Relaxed crystal structures

Ti3NbGe2 (P63/mcm), relaxed in r2SCAN:
{"group": "P6_3/mcm", "cell": {"a": 5.064, "c": 8.738}, "sites": [["Ti", "6g", 0.3769, 0, 0.25], ["Nb", "2b", 0, 0, 0], ["Ge", "4d", "1/3", "2/3", 0]]}

Ti3NbGe2 (P-62m), relaxed in r2SCAN:
{"group": "P-62m", "cell": {"a": 6.885, "c": 7.161}, "sites": [["Ti", "6i", 0.2563, 0, 0.2497], ["Nb", "3f", 0.5886, 0, 0], ["Ti", "3g", 0.5955, 0, 0.5], ["Ge", "4h", "1/3", "2/3", 0.2563], ["Ge", "1a", 0, 0, 0], ["Ge", "1b", 0, 0, 0.5]]}

Ti3NbGe2 (Pmc21), relaxed in r2SCAN:
{"group": "Pmc2_1", "cell": {"a": 3.564, "b": 8.244, "c": 6.718}, "sites": [["Nb", "2a", 0, 0.4208, 0.03], ["Ti", "2b", 0.5, 0.0834, 0.9274], ["Ti", "2a", 0, 0.8139, 0.1097], ["Ti", "2b", 0.5, 0.6866, 0.8467], ["Ge", "2a", 0, 0.8886, 0.7209], ["Ge", "2b", 0.5, 0.6141, 0.2353]]}

Ti3NbGe2 (I4mm), relaxed in r2SCAN:
{"group": "I4mm", "cell": {"a": 3.68, "c": 14.471}, "sites": [["Ti", "4b", 0, 0.5, 0], ["Nb", "2a", 0, 0, 0.3191], ["Ti", "2a", 0, 0, 0.6791], ["Ge", "2a", 0, 0, 0.1359], ["Ge", "2a", 0, 0, 0.8633]]}

Ti3NbGe2 (Amm2), relaxed in r2SCAN:
{"group": "Amm2", "cell": {"a": 7.157, "b": 11.94, "c": 6.887}, "sites": [["Ti", "4c", 0.2489, 0, 0.256], ["Ti", "8f", 0.2504, 0.128, 0.8715], ["Ti", "2a", 0, 0, 0.5909], ["Nb", "4d", 0, 0.296, 0.7045], ["Nb", "2b", 0.5, 0, 0.5937], ["Ti", "4e", 0.5, 0.2965, 0.702], ["Ge", "8f", 0.2522, 0.3332, -0.0005], ["Ge", "2a", 0, 0, -0.0027], ["Ge", "2b", 0.5, 0, 0.0023]]}

Ti3NbGe2 (Pmm2), relaxed in r2SCAN:
{"group": "Pmm2", "cell": {"a": 3.577, "b": 11.931, "c": 6.893}, "sites": [["Ti", "1a", 0, 0, 0.256], ["Ti", "1b", 0, 0.5, 0.7559], ["Ti", "2g", 0, 0.1286, 0.8718], ["Ti", "2g", 0, 0.3725, 0.3705], ["Nb", "1c", 0.5, 0, 0.5914], ["Nb", "2h", 0.5, 0.2959, 0.703], ["Ti", "1d", 0.5, 0.5, 0.0929], ["Ti", "2h", 0.5, 0.2034, 0.2034], ["Ge", "2g", 0, 0.3341, 0.0019], ["Ge", "2g", 0, 0.1675, 0.4967], ["Ge", "1c", 0.5, 0, 0.0008], ["Ge", "1d", 0.5, 0.5, 0.4985]]}

Ti3NbGe2 (P-62m), relaxed in r2SCAN:
{"group": "P-62m", "cell": {"a": 6.968, "c": 7.114}, "sites": [["Nb", "3f", 0.2599, 0, 0], ["Ti", "3g", 0.2609, 0, 0.5], ["Ti", "6i", 0.5976, 0, 0.2488], ["Ge", "2c", "1/3", "2/3", 0], ["Ge", "2d", "1/3", "2/3", 0.5], ["Ge", "2e", 0, 0, 0.2572]]}

Ti3NbAs2 (Pmm2), relaxed in r2SCAN:
{"group": "Pmm2", "cell": {"a": 3.545, "b": 11.978, "c": 6.85}, "sites": [["Ti", "1a", 0, 0, 0.256], ["Ti", "1b", 0, 0.5, 0.7835], ["Ti", "2g", 0, 0.1333, 0.8781], ["Ti", "2g", 0, 0.3712, 0.3996], ["Nb", "1c", 0.5, 0, 0.593], ["Nb", "2h", 0.5, 0.2822, 0.695], ["Ti", "1d", 0.5, 0.5, 0.1181], ["Ti", "2h", 0.5, 0.2004, 0.2119], ["As", "2g", 0, 0.3338, 0.025], ["As", "2g", 0, 0.1631, 0.4955], ["As", "1c", 0.5, 0, 0.0017], ["As", "1d", 0.5, 0.5, 0.5266]]}

Ti3NbAs2 (Pmc21), relaxed in r2SCAN:
{"group": "Pmc2_1", "cell": {"a": 3.511, "b": 8.26, "c": 6.646}, "sites": [["Nb", "2a", 0, 0.4258, 0.03], ["Ti", "2b", 0.5, 0.0799, 0.9392], ["Ti", "2a", 0, 0.8146, 0.1177], ["Ti", "2b", 0.5, 0.6853, 0.8422], ["As", "2a", 0, 0.8906, 0.7335], ["As", "2b", 0.5, 0.6181, 0.2326]]}

Ti3NbGe2 (Pm), relaxed in r2SCAN:
{"group": "Pm", "cell": {"a": 11.937, "b": 3.581, "c": 6.883, "beta": 90.02}, "sites": [["Ti", "1a", 0, 0, 0.256], ["Ti", "1a", 0.5032, 0, 0.7558], ["Ti", "1a", 0.1282, 0, 0.8708], ["Ti", "1a", 0.8732, 0, 0.8709], ["Ti", "1a", 0.3737, 0, 0.3723], ["Ti", "1a", 0.6308, 0, 0.3735], ["Ti", "1b", 0.0027, 0.5, 0.5936], ["Nb", "1b", 0.2975, 0.5, 0.7037], ["Ti", "1b", 0.7042, 0.5, 0.7029], ["Nb", "1b", 0.4998, 0.5, 0.0906], ["Nb", "1b", 0.2071, 0.5, 0.2024], ["Ti", "1b", 0.7983, 0.5, 0.2025], ["Ge", "1a", 0.3346, 0, -0.002], ["Ge", "1a", 0.6697, 0, 0.0013], ["Ge", "1a", 0.1665, 0, 0.4986], ["Ge", "1a", 0.8354, 0, 0.5006], ["Ge", "1b", 0, 0.5, 0.0001], ["Ge", "1b", 0.5033, 0.5, 0.4996]]}
